Relaxed structures: MgPSe3 on ZrNI

In the stack, the two sheets are strained by up to about 3% to share a cell.

The stack (I26Mg8N26P8Se24Zr26), relaxed in r2SCAN+rVV10:
118
Lattice="13.1141 0 0 6.557 11.3571 0 0 0 28.0841" pbc="T T F"
I 2.018 0.583 6.945
I 11.601 1.456 6.945
I 8.07 2.33 6.945
I 4.54 3.203 6.945
I 14.123 4.077 6.945
I 10.592 4.951 6.945
I 7.062 5.824 6.945
I 16.645 6.698 6.945
I 13.114 7.571 6.945
I 9.584 8.445 6.945
I 6.053 9.319 6.945
I 15.636 10.192 6.945
I 12.106 11.066 6.945
Zr 0 0 9.171
Zr 9.583 0.873 9.172
Zr 6.054 1.748 9.172
Zr 2.522 2.622 9.172
Zr 12.106 3.494 9.173
Zr 8.575 4.368 9.172
Zr 5.044 5.241 9.172
Zr 14.628 6.117 9.173
Zr 11.098 6.988 9.173
Zr 7.567 7.862 9.172
Zr 17.149 8.737 9.172
Zr 13.618 9.61 9.173
Zr 10.088 10.484 9.172
N 7.565 0.291 9.599
N 4.035 1.166 9.598
N 13.619 2.039 9.599
N 10.089 2.911 9.598
N 6.558 3.786 9.6
N 3.027 4.661 9.599
N 12.611 5.533 9.6
N 9.081 6.406 9.599
N 5.549 7.281 9.598
N 15.131 8.154 9.6
N 11.601 9.027 9.599
N 8.07 9.901 9.598
N 17.653 10.775 9.599
N -0.001 0.001 11.354
N 9.581 0.873 11.357
N 6.052 1.748 11.358
N 2.522 2.624 11.356
N 12.104 3.494 11.357
N 8.576 4.366 11.358
N 5.045 5.242 11.358
N 14.627 6.115 11.36
N 11.098 6.988 11.358
N 7.569 7.861 11.354
N 17.149 8.735 11.356
N 13.619 9.611 11.359
N 10.089 10.486 11.355
Zr 7.566 0.291 11.785
Zr 4.035 1.167 11.781
Zr 13.618 2.038 11.783
Zr 10.087 2.911 11.783
Zr 6.558 3.786 11.786
Zr 3.027 4.66 11.785
Zr 12.609 5.533 11.786
Zr 9.08 6.406 11.783
Zr 5.55 7.28 11.78
Zr 15.133 8.153 11.785
Zr 11.602 9.029 11.783
Zr 8.07 9.902 11.78
Zr 17.654 10.775 11.782
I 2.011 0.59 13.997
I 11.594 1.448 14.005
I 8.07 2.326 14.019
I 4.536 3.208 14.017
I 14.115 4.078 14.012
I 10.593 4.95 14.02
I 7.072 5.825 14.009
I 16.65 6.693 14.016
I 13.116 7.573 14.021
I 9.59 8.454 13.999
I 6.059 9.314 13.991
I 15.637 10.183 14.009
I 12.103 11.074 14.015
Se 2.553 0.122 17.682
Se 9.106 0.138 17.677
Se 5.788 2.125 17.67
Se 12.348 2.134 17.675
Se 2.439 3.929 17.675
Se 8.987 3.935 17.667
Se 5.817 5.805 17.679
Se 12.387 5.806 17.667
Se 9.055 7.799 17.691
Se 15.615 7.815 17.669
Se 5.707 9.614 17.692
Se 12.266 9.598 17.673
P 6.864 3.954 18.263
P 13.427 3.958 18.265
P 10.145 9.627 18.27
P 16.695 9.638 18.269
Mg 0.311 0.17 19.324
Mg 6.869 0.17 19.321
Mg 3.59 5.847 19.321
Mg 10.148 5.847 19.322
Mg 3.586 2.066 19.406
Mg 10.142 2.066 19.405
Mg 6.863 7.743 19.408
Mg 13.42 7.744 19.406
P 6.866 3.955 20.474
P 13.425 3.956 20.474
P 10.145 9.631 20.478
P 16.699 9.634 20.476
Se 4.671 0.102 21.058
Se 11.227 0.103 21.06
Se 1.351 2.105 21.06
Se 7.908 2.105 21.06
Se 4.744 3.978 21.061
Se 11.301 3.98 21.059
Se 7.949 5.781 21.059
Se 14.507 5.783 21.06
Se 4.628 7.784 21.06
Se 11.188 7.782 21.063
Se 8.023 9.659 21.062
Se 14.577 9.658 21.062
